Relaxed structures from a DFT study of Ni on Rh's site at the 1/2⟨110⟩ 60° dislocation in Rh (Fm-3m)

They can include metastable forms and reference structures, such as a clean host or a free molecule. Learned potentials proposed many of the starting structures, and made any amorphous part.

The defect in the dipole's cell (NiRh629), relaxed in PBEsol with the first 426 atoms held:
630
Lattice="40.6923 0 -0.6684 1.2043 26.2167 0.6924 0 0 8.0214" pbc="T T T"
Rh 39.639 9.877 -0.299
Rh 22.783 5.244 -0.15
Rh 38.204 7.618 -0.202
Rh 35.098 9.699 -0.171
Rh 36.579 11.949 -0.233
Rh 33.828 0.95 -0.06
Rh 30.61 3.037 -0.112
Rh 35.337 3.162 -0.056
Rh 27.461 5.187 -0.125
Rh 32.133 5.243 -0.098
Rh 36.815 5.379 -0.078
Rh 24.398 7.395 -0.107
Rh 29.011 7.377 -0.102
Rh 19.806 7.525 -0.113
Rh 33.62 7.463 -0.122
Rh 25.966 9.565 -0.075
Rh 30.534 9.587 -0.102
Rh 21.406 9.667 -0.066
Rh 32.038 11.811 -0.119
Rh 38.6 1.124 0.007
Rh 40.088 3.338 0.003
Rh 2.021 7.829 0.24
Rh 0.868 5.543 0.703
Rh 36.815 22.917 0.705
Rh 38.303 25.131 0.701
Rh 2.701 1.299 0.774
Rh 40.088 20.876 0.786
Rh 41.566 23.092 0.764
Rh 7.524 1.367 0.937
Rh 4.237 3.482 0.891
Rh 40.325 14.306 0.942
Rh 38.699 18.637 0.91
Rh 12.33 1.321 1.006
Rh 9.119 3.534 1.036
Rh 40.47 7.722 1.049
Rh 38.845 12.043 1.031
Rh 37.264 16.377 1.008
Rh 13.991 3.427 1.091
Rh 5.761 5.64 1.101
Rh 37.373 9.78 1.11
Rh 35.793 14.118 1.095
Rh 25.124 5.201 1.198
Rh 29.797 5.202 1.227
Rh 20.435 5.313 1.179
Rh 34.471 5.305 1.249
Rh 15.682 5.508 1.171
Rh 10.679 5.668 1.161
Rh 22.096 7.448 1.227
Rh 26.704 7.371 1.234
Rh 31.317 7.41 1.23
Rh 35.918 7.533 1.186
Rh 17.535 7.624 1.223
Rh 13.092 7.872 1.235
Rh 32.817 9.634 1.207
Rh 34.31 11.87 1.167
Rh 36.211 1.033 1.312
Rh 32.972 3.09 1.255
Rh 37.709 3.246 1.306
Rh 39.172 5.462 1.281
Rh 8.712 7.89 1.279
Rh 23.683 9.601 1.267
Rh 28.251 9.561 1.252
Rh 19.139 9.757 1.275
Rh 14.644 9.988 1.295
Rh 10.167 10.113 1.344
Rh 16.198 12.118 1.341
Rh 4.257 7.856 1.431
Rh 5.706 10.07 1.444
Rh 7.198 12.293 1.428
Rh 11.697 12.292 1.371
Rh 13.247 14.443 1.402
Rh 8.709 14.504 1.432
Rh 14.805 16.59 1.442
Rh 2.382 25.305 1.436
Rh 2.685 12.212 1.54
Rh 4.172 14.444 1.496
Rh 1.112 16.556 1.548
Rh 5.676 16.668 1.478
Rh 10.244 16.691 1.451
Rh 2.59 18.792 1.498
Rh 7.199 18.879 1.478
Rh 11.812 18.861 1.483
Rh 4.077 21.012 1.474
Rh 13.427 21.012 1.526
Rh 8.749 21.069 1.501
Rh 5.6 23.218 1.488
Rh 7.151 25.407 1.544
Rh 1.209 9.975 1.613
Rh 15.054 23.141 1.586
Rh 10.326 23.24 1.551
Rh 11.919 25.398 1.622
Rh 35.906 25.035 1.999
Rh 0.304 1.219 2.051
Rh 1.797 3.434 2.077
Rh 37.731 20.793 2.1
Rh 39.194 23.009 2.075
Rh 40.692 25.222 2.07
Rh 5.11 1.342 2.204
Rh 40.986 18.722 2.196
Rh 9.931 1.367 2.315
Rh 6.673 3.512 2.323
Rh 3.327 5.594 2.303
Rh 41.111 12.137 2.288
Rh 39.531 16.474 2.272
Rh 36.434 18.532 2.334
Rh 14.732 1.227 2.363
Rh 16.392 3.313 2.441
Rh 11.568 3.517 2.406
Rh 39.639 9.877 2.374
Rh 36.579 11.949 2.441
Rh 38.059 14.212 2.351
Rh 22.783 5.244 2.524
Rh 27.461 5.187 2.549
Rh 18.073 5.403 2.511
Rh 13.223 5.612 2.504
Rh 8.193 5.663 2.482
Rh 38.204 7.618 2.472
Rh 35.098 9.699 2.502
Rh 33.828 0.95 2.613
Rh 30.61 3.037 2.562
Rh 35.337 3.162 2.617
Rh 32.133 5.243 2.576
Rh 36.815 5.379 2.596
Rh 24.398 7.395 2.567
Rh 29.011 7.377 2.572
Rh 19.806 7.525 2.561
Rh 33.62 7.463 2.552
Rh 15.296 7.746 2.563
Rh 10.905 7.923 2.589
Rh 25.966 9.565 2.599
Rh 30.534 9.587 2.572
Rh 21.406 9.667 2.608
Rh 16.886 9.868 2.619
Rh 32.038 11.811 2.554
Rh 38.6 1.124 2.681
Rh 40.088 3.338 2.677
Rh 6.492 7.859 2.666
Rh 7.936 10.096 2.723
Rh 12.404 10.082 2.652
Rh 18.446 12.002 2.666
Rh 13.949 12.223 2.691
Rh 9.446 12.31 2.731
Rh 15.511 14.36 2.73
Rh 4.946 12.263 2.812
Rh 6.442 14.485 2.795
Rh 10.978 14.492 2.751
Rh 3.393 16.621 2.843
Rh 7.96 16.694 2.798
Rh 12.528 16.655 2.783
Rh 4.893 18.845 2.82
Rh 14.114 18.809 2.823
Rh 9.506 18.885 2.816
Rh 1.739 20.95 2.801
Rh 6.413 21.054 2.822
Rh 3.238 23.165 2.794
Rh 4.764 25.371 2.82
Rh 2.021 7.829 2.913
Rh 3.464 10.04 2.855
Rh 1.901 14.385 2.884
Rh 11.086 21.055 2.852
Rh 7.963 23.243 2.859
Rh 12.687 23.206 2.908
Rh 9.538 25.418 2.928
Rh 14.3 25.339 2.979
Rh 2.701 1.299 3.447
Rh 0.868 5.543 3.376
Rh 36.815 22.917 3.379
Rh 41.566 23.092 3.438
Rh 38.303 25.131 3.375
Rh 40.088 20.876 3.459
Rh 7.524 1.367 3.611
Rh 4.237 3.482 3.565
Rh 40.325 14.306 3.616
Rh 38.699 18.637 3.584
Rh 12.33 1.321 3.679
Rh 9.119 3.534 3.71
Rh 40.47 7.722 3.722
Rh 38.845 12.043 3.705
Rh 37.264 16.377 3.682
Rh 13.991 3.427 3.765
Rh 15.682 5.508 3.845
Rh 5.761 5.64 3.775
Rh 10.679 5.668 3.835
Rh 37.373 9.78 3.784
Rh 34.31 11.87 3.84
Rh 35.793 14.118 3.769
Rh 32.972 3.09 3.929
Rh 25.124 5.201 3.871
Rh 29.797 5.202 3.901
Rh 20.435 5.313 3.852
Rh 34.471 5.305 3.923
Rh 22.096 7.448 3.901
Rh 26.704 7.371 3.908
Rh 31.317 7.41 3.904
Rh 35.918 7.533 3.86
Rh 17.535 7.624 3.897
Rh 13.092 7.872 3.909
Rh 23.683 9.601 3.941
Rh 28.251 9.561 3.926
Rh 32.817 9.634 3.881
Rh 19.139 9.757 3.949
Rh 36.211 1.033 3.985
Rh 37.709 3.246 3.98
Rh 39.172 5.462 3.955
Rh 8.712 7.89 3.953
Rh 14.644 9.988 3.969
Rh 10.167 10.113 4.018
Rh 16.198 12.118 4.015
Rh 11.697 12.292 4.044
Rh 4.257 7.856 4.105
Rh 5.706 10.07 4.117
Rh 7.198 12.293 4.102
Rh 13.247 14.443 4.076
Rh 8.709 14.504 4.106
Rh 14.805 16.59 4.116
Rh 10.244 16.691 4.125
Rh 4.077 21.012 4.148
Rh 2.382 25.305 4.11
Rh 2.685 12.212 4.213
Rh 4.172 14.444 4.17
Rh 1.112 16.556 4.222
Rh 5.676 16.668 4.152
Rh 2.59 18.792 4.172
Rh 7.199 18.879 4.152
Rh 11.812 18.861 4.156
Rh 13.427 21.012 4.2
Rh 8.749 21.069 4.175
Rh 5.6 23.218 4.161
Rh 10.326 23.24 4.225
Rh 7.151 25.407 4.217
Rh 1.209 9.975 4.286
Rh 15.054 23.141 4.26
Rh 11.919 25.398 4.295
Rh 0.304 1.219 4.725
Rh 39.194 23.009 4.749
Rh 35.906 25.035 4.672
Rh 40.692 25.222 4.744
Rh 1.797 3.434 4.751
Rh 37.731 20.793 4.774
Rh 5.11 1.342 4.877
Rh 39.531 16.474 4.946
Rh 40.986 18.722 4.87
Rh 14.732 1.227 5.036
Rh 9.931 1.367 4.989
Rh 6.672 3.512 4.996
Rh 3.327 5.594 4.977
Rh 39.639 9.877 5.048
Rh 41.111 12.137 4.962
Rh 38.059 14.212 5.025
Rh 36.434 18.532 5.008
Rh 16.392 3.313 5.115
Rh 11.568 3.517 5.079
Rh 38.204 7.618 5.146
Rh 36.579 11.949 5.114
Rh 30.61 3.037 5.236
Rh 22.783 5.244 5.198
Rh 27.461 5.187 5.223
Rh 32.133 5.243 5.25
Rh 18.073 5.403 5.184
Rh 13.223 5.612 5.177
Rh 8.193 5.663 5.156
Rh 24.398 7.395 5.241
Rh 29.011 7.377 5.246
Rh 19.806 7.525 5.234
Rh 33.62 7.463 5.226
Rh 15.296 7.746 5.237
Rh 30.534 9.587 5.246
Rh 35.098 9.699 5.176
Rh 32.038 11.811 5.228
Rh 33.828 0.95 5.287
Rh 35.337 3.162 5.291
Rh 40.088 3.338 5.35
Rh 36.815 5.379 5.27
Rh 6.492 7.859 5.34
Rh 10.905 7.923 5.263
Rh 25.966 9.565 5.272
Rh 21.406 9.667 5.282
Rh 16.886 9.868 5.293
Rh 12.404 10.082 5.325
Rh 18.446 12.002 5.34
Rh 38.6 1.124 5.354
Rh 7.936 10.096 5.397
Rh 13.949 12.223 5.365
Rh 9.446 12.31 5.404
Rh 15.511 14.36 5.403
Rh 10.978 14.492 5.425
Rh 3.464 10.04 5.529
Rh 4.946 12.263 5.486
Rh 6.442 14.485 5.469
Rh 3.393 16.621 5.517
Rh 7.96 16.694 5.472
Rh 12.528 16.655 5.456
Rh 4.893 18.845 5.494
Rh 14.114 18.809 5.497
Rh 9.506 18.885 5.49
Rh 1.739 20.95 5.475
Rh 6.413 21.054 5.496
Rh 11.086 21.055 5.526
Rh 3.238 23.165 5.468
Rh 7.963 23.243 5.533
Rh 4.764 25.371 5.494
Rh 2.021 7.829 5.587
Rh 1.901 14.385 5.557
Rh 12.687 23.206 5.582
Rh 9.538 25.418 5.602
Rh 14.3 25.339 5.653
Rh 0.868 5.543 6.05
Rh 38.303 25.131 6.049
Rh 2.701 1.299 6.121
Rh 40.088 20.876 6.133
Rh 36.815 22.917 6.052
Rh 41.566 23.092 6.112
Rh 4.237 3.482 6.239
Rh 7.524 1.367 6.284
Rh 40.325 14.306 6.29
Rh 38.699 18.637 6.258
Rh 12.33 1.321 6.353
Rh 13.991 3.427 6.438
Rh 9.119 3.534 6.383
Rh 5.761 5.64 6.449
Rh 40.47 7.722 6.396
Rh 38.845 12.043 6.378
Rh 35.793 14.118 6.442
Rh 37.264 16.377 6.356
Rh 25.124 5.201 6.545
Rh 20.435 5.313 6.526
Rh 15.682 5.508 6.518
Rh 10.679 5.668 6.509
Rh 35.918 7.533 6.533
Rh 37.373 9.78 6.457
Rh 34.31 11.87 6.514
Rh 32.972 3.09 6.603
Rh 29.797 5.202 6.575
Rh 34.471 5.305 6.596
Rh 39.172 5.462 6.629
Rh 22.096 7.448 6.574
Rh 26.704 7.371 6.581
Rh 31.317 7.41 6.577
Rh 17.535 7.624 6.571
Rh 8.712 7.89 6.627
Rh 13.092 7.872 6.583
Rh 23.683 9.601 6.614
Rh 28.251 9.561 6.599
Rh 32.817 9.634 6.554
Rh 19.139 9.757 6.622
Rh 14.644 9.988 6.643
Rh 36.211 1.033 6.659
Rh 37.709 3.246 6.654
Rh 10.167 10.113 6.691
Rh 16.198 12.118 6.689
Rh 11.697 12.292 6.718
Rh 4.257 7.856 6.778
Rh 5.706 10.071 6.791
Rh 7.198 12.293 6.775
Rh 4.172 14.444 6.843
Rh 13.247 14.443 6.75
Rh 8.709 14.504 6.78
Rh 14.805 16.59 6.79
Rh 5.676 16.668 6.826
Rh 10.244 16.691 6.799
Rh 2.59 18.792 6.846
Rh 7.199 18.879 6.826
Rh 11.812 18.861 6.83
Rh 4.077 21.012 6.821
Rh 8.749 21.069 6.848
Rh 5.6 23.218 6.835
Rh 2.382 25.305 6.784
Rh 2.685 12.212 6.887
Rh 1.112 16.556 6.895
Rh 13.427 21.012 6.874
Rh 15.054 23.141 6.934
Rh 10.326 23.24 6.898
Rh 7.151 25.407 6.891
Rh 1.209 9.975 6.96
Rh 11.919 25.398 6.969
Rh 35.906 25.035 7.346
Rh 0.304 1.219 7.398
Rh 1.797 3.434 7.424
Rh 37.731 20.793 7.447
Rh 39.194 23.009 7.422
Rh 40.692 25.222 7.417
Rh 40.986 18.722 7.544
Rh 5.11 1.342 7.551
Rh 41.111 12.137 7.635
Rh 39.531 16.474 7.62
Rh 14.732 1.227 7.71
Rh 9.931 1.367 7.662
Rh 6.672 3.512 7.67
Rh 3.327 5.594 7.651
Rh 38.059 14.212 7.698
Rh 36.434 18.532 7.681
Rh 16.392 3.313 7.788
Rh 11.568 3.517 7.753
Rh 8.193 5.663 7.829
Rh 18.073 5.403 7.858
Rh 13.223 5.612 7.851
Rh 15.296 7.746 7.911
Rh 10.905 7.924 7.936
Rh 6.492 7.859 8.014
Rh 16.886 9.868 7.967
Rh 12.404 10.082 7.999
Rh 18.446 12.002 8.014
Rh 13.949 12.223 8.038
Rh 7.936 10.096 8.07
Rh 9.446 12.31 8.078
Rh 15.511 14.36 8.078
Rh 6.442 14.485 8.143
Rh 10.978 14.492 8.1
Rh 7.96 16.694 8.146
Rh 12.528 16.655 8.131
Rh 1.739 20.95 8.149
Rh 3.238 23.165 8.142
Rh 3.464 10.04 8.202
Rh 4.946 12.263 8.16
Rh 1.901 14.385 8.232
Rh 3.393 16.621 8.191
Rh 4.893 18.845 8.168
Rh 14.114 18.809 8.171
Rh 9.506 18.885 8.164
Rh 6.413 21.054 8.171
Rh 11.086 21.055 8.2
Rh 7.963 23.243 8.207
Rh 4.764 25.371 8.168
Rh 12.687 23.206 8.256
Rh 14.3 25.339 8.327
Rh 9.538 25.418 8.276
Rh 19.526 1.006 -0.282
Rh 29.054 0.843 -0.167
Rh 24.292 0.854 -0.244
Rh 25.885 3.015 -0.174
Rh 21.158 3.113 -0.209
Rh 33.526 14.042 -0.163
Rh 27.501 11.754 -0.057
Rh 29.012 13.965 -0.052
Rh 22.965 11.815 -0.027
Rh 24.514 13.97 0.005
Rh 26.042 16.162 0.032
Rh 23.114 18.386 0.139
Rh 27.498 18.376 0.1
Ni 25.516 20.604 0.218
Rh 30.454 20.614 0.277
Rh 27.079 22.701 0.342
Rh 22.231 22.821 0.285
Rh 23.885 24.928 0.373
Rh 28.683 24.882 0.442
Rh 31.975 22.772 0.488
Rh 33.51 24.956 0.603
Rh 35.344 20.711 0.674
Rh 17.132 1.116 1.041
Rh 26.673 0.836 1.123
Rh 21.913 0.913 1.073
Rh 23.524 3.048 1.143
Rh 18.782 3.204 1.115
Rh 34.19 18.426 1.137
Rh 31.447 0.885 1.229
Rh 28.247 3.012 1.191
Rh 31.264 13.992 1.238
Rh 32.746 16.214 1.195
Rh 25.234 11.766 1.298
Rh 29.768 11.772 1.254
Rh 20.702 11.897 1.319
Rh 26.763 13.954 1.318
Rh 28.272 16.165 1.327
Rh 22.263 14.036 1.358
Rh 17.765 14.254 1.383
Rh 23.808 16.181 1.397
Rh 19.324 16.386 1.43
Rh 25.303 18.38 1.441
Rh 29.719 18.397 1.384
Rh 20.911 18.508 1.485
Rh 16.404 18.731 1.489
Rh 22.996 20.636 1.542
Rh 18.139 20.852 1.539
Rh 28.024 20.592 1.569
Rh 24.646 22.727 1.644
Rh 19.822 22.941 1.608
Rh 29.543 22.743 1.73
Rh 26.28 24.883 1.737
Rh 21.483 25.024 1.689
Rh 16.688 25.247 1.659
Rh 32.889 20.661 1.751
Rh 31.103 24.913 1.849
Rh 34.415 22.821 1.974
Rh 24.293 0.856 2.43
Rh 19.526 1.006 2.392
Rh 35.002 16.279 2.438
Rh 29.061 0.849 2.507
Rh 25.885 3.015 2.499
Rh 21.158 3.112 2.465
Rh 33.526 14.042 2.511
Rh 22.965 11.814 2.647
Rh 27.5 11.756 2.617
Rh 29.012 13.966 2.622
Rh 30.504 16.186 2.606
Rh 31.954 18.399 2.619
Rh 24.514 13.969 2.678
Rh 20.014 14.138 2.708
Rh 26.04 16.16 2.702
Rh 21.567 16.268 2.753
Rh 17.071 16.498 2.775
Rh 23.116 18.381 2.812
Rh 27.494 18.374 2.773
Rh 18.674 18.63 2.826
Rh 25.56 20.596 2.868
Rh 20.533 20.747 2.878
Rh 15.776 20.943 2.871
Rh 17.432 23.049 2.935
Rh 30.454 20.616 2.951
Rh 27.1 22.721 3.014
Rh 22.224 22.821 2.961
Rh 23.885 24.925 3.046
Rh 19.082 25.138 3.009
Rh 28.69 24.889 3.116
Rh 31.977 22.775 3.161
Rh 35.342 20.711 3.349
Rh 33.511 24.956 3.277
Rh 21.917 0.905 3.747
Rh 17.131 1.116 3.715
Rh 26.674 0.836 3.797
Rh 23.523 3.047 3.817
Rh 18.782 3.204 3.789
Rh 34.19 18.426 3.811
Rh 31.448 0.885 3.904
Rh 28.247 3.012 3.865
Rh 29.768 11.772 3.928
Rh 31.264 13.992 3.911
Rh 32.746 16.214 3.869
Rh 25.233 11.767 3.971
Rh 20.701 11.896 3.993
Rh 22.262 14.034 4.032
Rh 26.761 13.961 3.992
Rh 28.271 16.168 4
Rh 17.765 14.254 4.057
Rh 23.807 16.176 4.07
Rh 19.325 16.386 4.103
Rh 25.299 18.348 4.131
Rh 29.718 18.398 4.058
Rh 20.913 18.509 4.159
Rh 16.405 18.732 4.162
Rh 23.006 20.64 4.218
Rh 28.025 20.595 4.245
Rh 18.145 20.852 4.212
Rh 24.652 22.728 4.325
Rh 19.821 22.942 4.283
Rh 16.688 25.247 4.332
Rh 32.876 20.66 4.423
Rh 29.543 22.745 4.405
Rh 26.284 24.886 4.412
Rh 21.48 25.025 4.362
Rh 31.103 24.914 4.523
Rh 34.412 22.819 4.647
Rh 24.293 0.855 5.105
Rh 19.526 1.006 5.066
Rh 21.158 3.112 5.138
Rh 35.002 16.279 5.111
Rh 29.06 0.848 5.181
Rh 25.885 3.015 5.174
Rh 33.526 14.042 5.184
Rh 22.965 11.814 5.32
Rh 27.5 11.757 5.29
Rh 29.011 13.966 5.295
Rh 30.503 16.185 5.28
Rh 31.954 18.396 5.293
Rh 24.513 13.968 5.353
Rh 20.013 14.138 5.382
Rh 26.04 16.157 5.382
Rh 21.567 16.268 5.428
Rh 17.071 16.498 5.448
Rh 27.493 18.375 5.448
Rh 23.116 18.381 5.486
Rh 18.674 18.63 5.499
Rh 15.777 20.943 5.544
Rh 25.558 20.591 5.582
Rh 30.452 20.615 5.628
Rh 20.532 20.747 5.552
Rh 22.225 22.822 5.632
Rh 17.431 23.049 5.609
Rh 27.096 22.721 5.697
Rh 23.886 24.923 5.724
Rh 19.082 25.138 5.684
Rh 31.976 22.773 5.837
Rh 28.69 24.888 5.79
Rh 35.344 20.711 6.022
Rh 33.51 24.956 5.951
Rh 21.912 0.913 6.42
Rh 17.132 1.115 6.388
Rh 26.673 0.836 6.471
Rh 23.524 3.048 6.49
Rh 28.247 3.012 6.539
Rh 18.782 3.204 6.463
Rh 32.746 16.214 6.542
Rh 34.19 18.426 6.484
Rh 31.446 0.884 6.578
Rh 25.233 11.766 6.645
Rh 29.768 11.772 6.602
Rh 31.264 13.992 6.585
Rh 20.701 11.897 6.667
Rh 22.263 14.035 6.706
Rh 26.763 13.953 6.667
Rh 17.765 14.254 6.731
Rh 23.808 16.179 6.745
Rh 28.272 16.165 6.674
Rh 29.719 18.396 6.731
Rh 19.324 16.387 6.777
Rh 25.297 18.366 6.825
Rh 20.911 18.509 6.833
Rh 16.404 18.731 6.836
Rh 22.986 20.636 6.892
Rh 28.017 20.59 6.92
Rh 18.139 20.852 6.886
Rh 24.658 22.715 7.007
Rh 19.822 22.941 6.957
Rh 21.483 25.024 7.036
Rh 16.688 25.247 7.006
Rh 32.89 20.661 7.098
Rh 29.537 22.74 7.08
Rh 26.281 24.881 7.088
Rh 31.101 24.912 7.196
Rh 34.415 22.821 7.321
Rh 35.002 16.279 7.785
Rh 30.504 16.185 7.954
Rh 31.953 18.398 7.966
Rh 20.014 14.138 8.056
Rh 21.567 16.269 8.101
Rh 17.071 16.499 8.122
Rh 18.674 18.631 8.173
Rh 20.53 20.746 8.226
Rh 15.777 20.943 8.218
Rh 17.432 23.049 8.283
Rh 19.082 25.138 8.357
